Relaxed structures: Fm-3m LiI(100) on Pbam PbZrO3(001)

4 cells of LiI(100) on 1 of PbZrO3(001), with [001] along [100]; the film is strained by −1.1% and −1.5% in the plane and +1.1% along its normal. The learned potential PET-MAD placed the film on the substrate, for up to three pairs of terminations. DFT then relaxed up to 6 Å on each side of the interface, with the rest of the substrate held and the rest of the film rigid, and the same atoms of each slab alone.

The interface (28 I, 28 Li, 72 O, 24 Pb and 24 Zr atoms), relaxed in r2SCAN+rVV10:
176
Lattice="5.8805 0 0 0 11.8044 0 0 0 57.6" pbc="T T F"
Pb 0.816 1.592 6.833
Pb 3.758 4.315 6.832
O 4.185 7.847 7.136
O 1.24 9.854 7.135
Pb 1.85 7.668 7.174
Pb 4.792 10.034 7.169
O 4.606 2.264 7.299
O 1.671 3.641 7.298
O 0.28 0.316 8.725
O 3.228 5.578 8.731
O 0.258 6.092 8.967
O 3.192 11.617 8.963
Zr 4.489 7.271 9.102
Zr 1.544 10.436 9.101
Zr 4.364 1.495 9.236
Zr 1.427 4.406 9.235
O 2.529 8.52 9.241
O 5.467 9.186 9.24
O 2.973 2.888 9.742
O 0.034 3.013 9.74
O 4.71 1.018 11.245
Pb 1.242 1.542 11.223
Pb 4.179 4.365 11.223
O 1.774 4.884 11.246
O 4.12 7.146 11.165
Pb 1.685 7.46 11.233
Pb 4.629 10.252 11.236
O 1.182 10.557 11.164
O 0.182 2.816 13.007
O 3.122 3.086 13.007
O 2.759 8.718 13.007
O 5.699 8.989 13.007
Zr 4.36 1.469 13.272
Zr 1.42 4.433 13.272
Zr 4.46 7.371 13.272
Zr 1.52 10.335 13.272
O 2.94 0 13.453
O 0 5.902 13.453
O 0 0 13.659
O 2.94 5.902 13.659
Pb 1.189 1.45 15.317
O 4.562 1.858 15.317
O 1.622 4.045 15.317
Pb 4.129 4.452 15.317
Pb 1.752 7.352 15.317
O 4.259 7.76 15.317
O 1.319 9.947 15.317
Pb 4.692 10.354 15.317
O 0 0 16.975
O 2.94 5.902 16.975
O 2.94 0 17.182
O 0 5.902 17.182
Zr 4.36 1.469 17.363
Zr 1.42 4.433 17.363
Zr 4.46 7.371 17.363
Zr 1.52 10.335 17.363
O 0.182 2.816 17.628
O 3.122 3.086 17.628
O 2.759 8.718 17.628
O 5.699 8.989 17.628
O 4.705 1.11 19.414
Pb 1.231 1.52 19.414
Pb 4.172 4.382 19.414
O 1.764 4.792 19.414
O 4.116 7.013 19.414
Pb 1.709 7.422 19.414
Pb 4.649 10.284 19.414
O 1.176 10.694 19.414
O 0.182 2.816 21.2
O 3.122 3.086 21.2
O 2.759 8.718 21.2
O 5.699 8.989 21.2
Zr 4.36 1.469 21.465
Zr 1.42 4.433 21.465
Zr 4.46 7.371 21.465
Zr 1.52 10.335 21.465
O 2.94 0 21.645
O 0 5.902 21.645
O 0 0 21.852
O 2.94 5.902 21.852
Pb 1.189 1.45 23.51
O 4.562 1.858 23.51
O 1.622 4.045 23.51
Pb 4.129 4.452 23.51
Pb 1.752 7.352 23.51
O 4.259 7.76 23.51
O 1.319 9.947 23.51
Pb 4.692 10.354 23.51
O 0 0 25.168
O 2.94 5.902 25.168
O 0.008 5.904 25.354
O 2.949 11.803 25.355
Zr 4.356 1.477 25.538
Zr 1.416 4.427 25.538
Zr 4.466 7.365 25.546
Zr 1.527 10.343 25.545
O 0.174 2.819 25.764
O 3.114 3.084 25.765
O 2.799 8.748 25.877
O 5.74 8.958 25.878
O 4.659 1.289 27.639
Pb 1.24 1.554 27.613
Pb 4.178 4.352 27.614
O 1.717 4.611 27.639
O 4.214 6.987 27.593
O 1.273 10.72 27.593
Pb 1.668 7.507 27.679
Pb 4.612 10.203 27.68
O 5.875 8.825 29.256
O 2.934 8.88 29.256
O 0.374 2.688 29.617
O 3.314 3.212 29.617
Zr 4.409 7.325 29.573
Zr 1.471 10.384 29.574
Zr 4.39 1.417 29.652
Zr 1.447 4.486 29.653
O 2.729 0.241 29.761
O 5.667 5.66 29.76
O 2.886 5.976 29.875
O 5.826 11.728 29.877
Li 1.263 1.286 30.752
Li 4.2 4.617 30.752
I 4.592 7.519 32.611
I 1.654 10.191 32.612
I 4.571 1.506 32.667
I 1.631 4.4 32.667
Li 1.664 7.19 32.902
Li 4.606 10.521 32.899
Li 4.559 1.603 35.734
Li 1.62 4.313 35.739
I 1.626 7.402 35.726
I 4.567 10.316 35.725
I 1.625 1.446 35.773
I 4.565 4.469 35.772
Li 4.563 7.313 35.862
Li 1.623 10.408 35.862
Li 1.627 1.481 38.762
I 4.567 1.481 38.762
I 1.627 4.432 38.762
Li 4.567 4.432 38.762
Li 1.627 7.383 38.762
I 4.567 7.383 38.762
I 1.627 10.335 38.762
Li 4.567 10.335 38.762
I 1.627 1.481 41.78
Li 4.567 1.481 41.78
Li 1.627 4.432 41.78
I 4.567 4.432 41.78
I 1.627 7.383 41.78
Li 4.567 7.383 41.78
Li 1.627 10.335 41.78
I 4.567 10.335 41.78
Li 1.627 1.481 44.798
I 4.567 1.481 44.798
I 1.627 4.432 44.798
Li 4.567 4.432 44.798
Li 1.627 7.383 44.798
I 4.567 7.383 44.798
I 1.627 10.335 44.798
Li 4.567 10.335 44.798
I 1.635 1.483 47.737
I 4.575 4.434 47.737
I 1.635 7.385 47.737
I 4.575 10.336 47.737
Li 4.582 1.491 47.876
Li 1.642 4.442 47.876
Li 4.582 7.393 47.876
Li 1.642 10.344 47.876
Li 1.625 1.485 50.54
Li 4.566 4.436 50.54
Li 1.625 7.387 50.54
Li 4.566 10.338 50.54
I 4.566 1.481 50.823
I 1.626 4.432 50.823
I 4.566 7.383 50.823
I 1.626 10.334 50.823

The strained slab of Fm-3m LiI(100) alone (28 I and 28 Li atoms), relaxed in r2SCAN+rVV10:
56
Lattice="5.8805 0 0 0 11.8044 0 0 0 32" pbc="T T F"
I 4.571 7.391 6.943
I 1.634 10.332 6.939
I 4.564 1.486 6.962
I 1.626 4.43 6.961
Li 1.624 1.504 7.256
Li 4.563 4.429 7.251
Li 1.633 7.415 7.252
Li 4.576 10.323 7.252
Li 4.565 1.489 9.9
Li 1.626 4.44 9.903
Li 4.566 7.383 9.867
Li 1.626 10.349 9.864
I 1.625 1.485 10.052
I 4.567 4.436 10.053
I 1.625 7.388 10.053
I 4.566 10.338 10.052
Li 1.623 1.484 12.999
I 4.563 1.484 12.999
I 1.623 4.435 12.999
Li 4.563 4.435 12.999
Li 1.623 7.386 12.999
I 4.563 7.386 12.999
I 1.623 10.337 12.999
Li 4.563 10.337 12.999
I 1.623 1.484 16.017
Li 4.563 1.484 16.017
Li 1.623 4.435 16.017
I 4.563 4.435 16.017
I 1.623 7.386 16.017
Li 4.563 7.386 16.017
Li 1.623 10.337 16.017
I 4.563 10.337 16.017
Li 1.623 1.484 19.035
I 4.563 1.484 19.035
I 1.623 4.435 19.035
Li 4.563 4.435 19.035
Li 1.623 7.386 19.035
I 4.563 7.386 19.035
I 1.623 10.337 19.035
Li 4.563 10.337 19.035
I 1.631 1.485 21.975
I 4.572 4.436 21.975
I 1.631 7.387 21.975
I 4.572 10.338 21.975
Li 4.579 1.493 22.114
Li 1.638 4.444 22.114
Li 4.579 7.395 22.114
Li 1.638 10.346 22.114
Li 1.622 1.487 24.778
Li 4.562 4.438 24.778
Li 1.622 7.389 24.778
Li 4.562 10.341 24.778
I 4.563 1.483 25.061
I 1.623 4.434 25.061
I 4.563 7.385 25.061
I 1.623 10.336 25.061

The interface (28 I, 28 Li, 72 O, 24 Pb and 24 Zr atoms), relaxed in r2SCAN+rVV10:
176
Lattice="5.8805 0 0 0 11.8044 0 0 0 57.6" pbc="T T F"
Pb 1.123 1.361 6.931
Pb 4.069 4.543 6.939
Pb 1.805 7.257 6.946
Pb 4.75 10.448 6.946
O 4.814 0.945 7.069
O 1.878 4.953 7.07
O 3.997 6.843 7.072
O 1.06 10.867 7.071
O 3.272 3.201 8.75
O 5.556 9.095 8.746
O 0.334 2.697 8.751
O 2.614 8.608 8.751
Zr 4.384 1.483 9.036
Zr 1.443 4.419 9.037
Zr 4.435 7.383 9.036
Zr 1.496 10.324 9.036
O 5.875 5.896 9.104
O 2.944 11.802 9.107
O 2.935 5.903 9.574
O 5.878 11.8 9.576
Pb 1.174 1.439 11.111
O 4.551 1.85 11.099
O 1.608 4.05 11.099
Pb 4.113 4.468 11.112
Pb 1.763 7.347 11.113
O 4.275 7.749 11.098
O 1.337 9.956 11.099
Pb 4.701 10.369 11.113
O 0 0 12.763
O 2.94 5.902 12.763
O 2.94 0 12.97
O 0 5.902 12.97
Zr 4.36 1.469 13.15
Zr 1.42 4.433 13.15
Zr 4.46 7.371 13.15
Zr 1.52 10.335 13.15
O 0.182 2.816 13.416
O 3.122 3.086 13.416
O 2.759 8.718 13.416
O 5.699 8.989 13.416
O 4.705 1.11 15.201
Pb 1.231 1.52 15.201
Pb 4.172 4.382 15.201
O 1.764 4.792 15.201
O 4.116 7.013 15.201
Pb 1.709 7.422 15.201
Pb 4.649 10.284 15.201
O 1.176 10.694 15.201
O 0.182 2.816 16.988
O 3.122 3.086 16.988
O 2.759 8.718 16.988
O 5.699 8.989 16.988
Zr 4.36 1.469 17.253
Zr 1.42 4.433 17.253
Zr 4.46 7.371 17.253
Zr 1.52 10.335 17.253
O 2.94 0 17.433
O 0 5.902 17.433
O 0 0 17.64
O 2.94 5.902 17.64
Pb 1.189 1.45 19.298
O 4.562 1.858 19.298
O 1.622 4.045 19.298
Pb 4.129 4.452 19.298
Pb 1.752 7.352 19.298
O 4.259 7.76 19.298
O 1.319 9.947 19.298
Pb 4.692 10.354 19.298
O 0 0 20.956
O 2.94 5.902 20.956
O 2.94 0 21.163
O 0 5.902 21.163
Zr 4.36 1.469 21.343
Zr 1.42 4.433 21.343
Zr 4.46 7.371 21.343
Zr 1.52 10.335 21.343
O 0.182 2.816 21.608
O 3.122 3.086 21.608
O 2.759 8.718 21.608
O 5.699 8.989 21.608
O 4.705 1.11 23.395
Pb 1.231 1.52 23.395
Pb 4.172 4.382 23.395
O 1.764 4.792 23.395
O 4.116 7.013 23.395
Pb 1.709 7.422 23.395
Pb 4.649 10.284 23.395
O 1.176 10.694 23.395
O 0.159 2.834 25.177
O 3.082 3.049 25.168
O 2.741 8.714 25.197
O 5.654 9.028 25.256
Zr 4.377 1.478 25.435
Zr 1.443 4.426 25.442
Zr 4.444 7.345 25.443
Zr 1.536 10.366 25.428
O 0.049 5.953 25.593
O 3.002 11.759 25.569
O 0.013 0.003 25.758
O 2.921 5.919 25.872
Pb 4.713 10.338 27.343
O 4.556 1.657 27.534
O 1.442 4.074 27.495
Pb 1.659 7.235 27.47
O 4.352 7.743 27.491
O 1.335 10.117 27.522
Pb 1.195 1.552 27.571
Pb 4.251 4.486 27.759
O 2.855 5.992 29.137
O 5.777 5.779 29.274
Zr 4.307 1.483 29.545
O 3.181 3.21 29.538
Zr 1.432 4.373 29.511
Zr 4.472 7.431 29.474
Zr 1.539 10.244 29.521
O 2.634 0.273 29.59
O 0.307 2.64 29.65
O 5.67 11.646 29.604
O 0.055 8.815 29.731
O 3.172 9.084 29.711
Li 4.65 10.172 30.58
Li 1.178 1.178 30.691
I 4.365 1.552 32.548
I 1.408 4.575 32.517
I 4.324 7.265 32.525
I 1.388 10.383 32.571
Li 4.343 4.33 32.822
Li 1.38 7.584 32.809
Li 4.35 1.395 35.646
I 4.348 4.48 35.638
I 1.404 7.39 35.628
Li 1.407 10.483 35.627
I 1.41 1.546 35.672
I 4.345 10.335 35.669
Li 1.409 4.387 35.776
Li 4.345 7.491 35.764
Li 1.406 1.512 38.665
I 4.346 1.512 38.665
I 1.406 4.463 38.665
Li 4.346 4.463 38.665
Li 1.406 7.414 38.665
I 4.346 7.414 38.665
I 1.406 10.365 38.665
Li 4.346 10.365 38.665
I 1.406 1.512 41.683
Li 4.346 1.512 41.683
Li 1.406 4.463 41.683
I 4.346 4.463 41.683
I 1.406 7.414 41.683
Li 4.346 7.414 41.683
Li 1.406 10.365 41.683
I 4.346 10.365 41.683
Li 1.406 1.512 44.701
I 4.346 1.512 44.701
I 1.406 4.463 44.701
Li 4.346 4.463 44.701
Li 1.406 7.414 44.701
I 4.346 7.414 44.701
I 1.406 10.365 44.701
Li 4.346 10.365 44.701
I 1.414 1.513 47.641
I 4.355 4.464 47.641
I 1.414 7.415 47.641
I 4.355 10.367 47.641
Li 4.362 1.521 47.779
Li 1.421 4.472 47.779
Li 4.362 7.423 47.779
Li 1.421 10.375 47.779
Li 1.405 1.515 50.443
Li 4.345 4.466 50.443
Li 1.405 7.418 50.443
Li 4.345 10.369 50.443
I 4.346 1.511 50.726
I 1.406 4.462 50.726
I 4.346 7.413 50.726
I 1.406 10.365 50.726

The interface (28 I, 28 Li, 72 O, 24 Pb and 24 Zr atoms), relaxed in r2SCAN+rVV10:
176
Lattice="5.8805 0 0 0 11.8044 0 0 0 57.6" pbc="T T F"
O 0.055 2.835 6.939
O 2.994 3.064 6.941
O 2.888 8.742 6.937
O 5.832 8.959 6.927
O 2.938 0.002 7.214
Zr 4.312 1.585 7.241
Zr 1.372 4.317 7.243
O 5.872 5.895 7.219
Zr 4.505 7.492 7.24
Zr 1.564 10.216 7.244
O 2.937 5.903 7.524
O 0.001 11.802 7.524
Pb 1.255 1.322 9.039
Pb 4.201 4.589 9.036
Pb 1.68 7.224 9.048
Pb 4.617 10.495 9.055
O 4.401 1.775 9.18
O 1.453 4.12 9.181
O 4.426 7.681 9.181
O 1.484 10.019 9.183
O 0.002 0 10.778
O 2.937 5.905 10.775
O 5.878 5.901 11.117
O 2.945 11.802 11.114
Zr 4.368 1.481 11.257
Zr 1.427 4.426 11.256
Zr 4.452 7.381 11.256
Zr 1.513 10.328 11.257
O 0.182 2.816 11.514
O 3.122 3.086 11.514
O 2.759 8.718 11.514
O 5.699 8.989 11.514
O 4.705 1.11 13.3
Pb 1.231 1.52 13.3
Pb 4.172 4.382 13.3
O 1.764 4.792 13.3
O 4.116 7.013 13.3
Pb 1.709 7.422 13.3
Pb 4.649 10.284 13.3
O 1.176 10.694 13.3
O 0.182 2.816 15.085
O 3.122 3.086 15.085
O 2.759 8.718 15.085
O 5.699 8.989 15.085
Zr 4.36 1.469 15.351
Zr 1.42 4.433 15.351
Zr 4.46 7.371 15.351
Zr 1.52 10.335 15.351
O 2.94 0 15.531
O 0 5.902 15.531
O 0 0 15.738
O 2.94 5.902 15.738
Pb 1.189 1.45 17.396
O 4.562 1.858 17.396
O 1.622 4.045 17.396
Pb 4.129 4.452 17.396
Pb 1.752 7.352 17.396
O 4.259 7.76 17.396
O 1.319 9.947 17.396
Pb 4.692 10.354 17.396
O 0 0 19.054
O 2.94 5.902 19.054
O 2.94 0 19.261
O 0 5.902 19.261
Zr 4.36 1.469 19.441
Zr 1.42 4.433 19.441
Zr 4.46 7.371 19.441
Zr 1.52 10.335 19.441
O 0.182 2.816 19.707
O 3.122 3.086 19.707
O 2.759 8.718 19.707
O 5.699 8.989 19.707
O 4.705 1.11 21.492
Pb 1.231 1.52 21.492
Pb 4.172 4.382 21.492
O 1.764 4.792 21.492
O 4.116 7.013 21.492
Pb 1.709 7.422 21.492
Pb 4.649 10.284 21.492
O 1.176 10.694 21.492
O 0.182 2.816 23.279
O 3.122 3.086 23.279
O 2.759 8.718 23.279
O 5.699 8.989 23.279
Zr 4.36 1.469 23.544
Zr 1.42 4.433 23.544
Zr 4.46 7.371 23.544
Zr 1.52 10.335 23.544
O 2.94 0 23.724
O 0 5.902 23.724
O 0 0 23.931
O 2.94 5.902 23.931
Pb 1.152 1.46 25.593
O 4.56 1.819 25.589
O 1.62 4.083 25.589
Pb 4.092 4.442 25.592
Pb 1.788 7.354 25.584
O 4.259 7.72 25.589
O 1.319 9.986 25.589
Pb 4.728 10.354 25.584
O 2.929 5.911 27.294
O 5.869 11.795 27.294
O 2.929 0.012 27.568
O 5.87 5.89 27.568
Zr 4.349 1.514 27.661
Zr 1.409 4.388 27.661
Zr 4.473 7.416 27.658
Zr 1.533 10.291 27.658
O 0.159 2.81 27.798
O 3.098 3.091 27.798
O 2.804 8.733 27.812
O 5.744 8.972 27.812
Pb 1.248 1.289 29.512
Pb 4.189 4.613 29.51
Pb 1.698 7.191 29.502
Pb 4.638 10.515 29.501
O 4.772 1.118 29.714
O 1.831 4.783 29.714
O 4.052 7.011 29.714
O 1.112 10.695 29.713
Li 4.484 1.381 31.621
Li 1.545 4.52 31.621
Li 4.339 7.283 31.619
Li 1.398 10.423 31.618
I 1.502 1.502 32.617
I 4.442 4.383 32.615
I 1.436 7.405 32.609
I 4.376 10.285 32.607
I 4.405 1.464 35.641
I 1.466 4.42 35.641
I 4.407 7.368 35.639
I 1.466 10.321 35.639
Li 1.456 1.462 35.815
Li 4.398 4.423 35.814
Li 1.472 7.365 35.815
Li 4.411 10.324 35.815
I 1.467 1.467 38.683
Li 4.408 1.467 38.683
Li 1.467 4.418 38.683
I 4.408 4.418 38.683
I 1.467 7.37 38.683
Li 4.408 7.37 38.683
Li 1.467 10.321 38.683
I 4.408 10.321 38.683
Li 1.467 1.467 41.701
I 4.408 1.467 41.701
I 1.467 4.418 41.701
Li 4.408 4.418 41.701
Li 1.467 7.37 41.701
I 4.408 7.37 41.701
I 1.467 10.321 41.701
Li 4.408 10.321 41.701
I 1.467 1.467 44.719
Li 4.408 1.467 44.719
Li 1.467 4.418 44.719
I 4.408 4.418 44.719
I 1.467 7.37 44.719
Li 4.408 7.37 44.719
Li 1.467 10.321 44.719
I 4.408 10.321 44.719
I 4.416 1.469 47.658
I 1.476 4.42 47.658
I 4.416 7.371 47.658
I 1.476 10.322 47.658
Li 1.483 1.477 47.797
Li 4.423 4.428 47.797
Li 1.483 7.379 47.797
Li 4.423 10.33 47.797
Li 4.407 1.471 50.461
Li 1.466 4.422 50.461
Li 4.407 7.373 50.461
Li 1.466 10.324 50.461
I 1.467 1.467 50.744
I 4.407 4.418 50.744
I 1.467 7.369 50.744
I 4.407 10.32 50.744
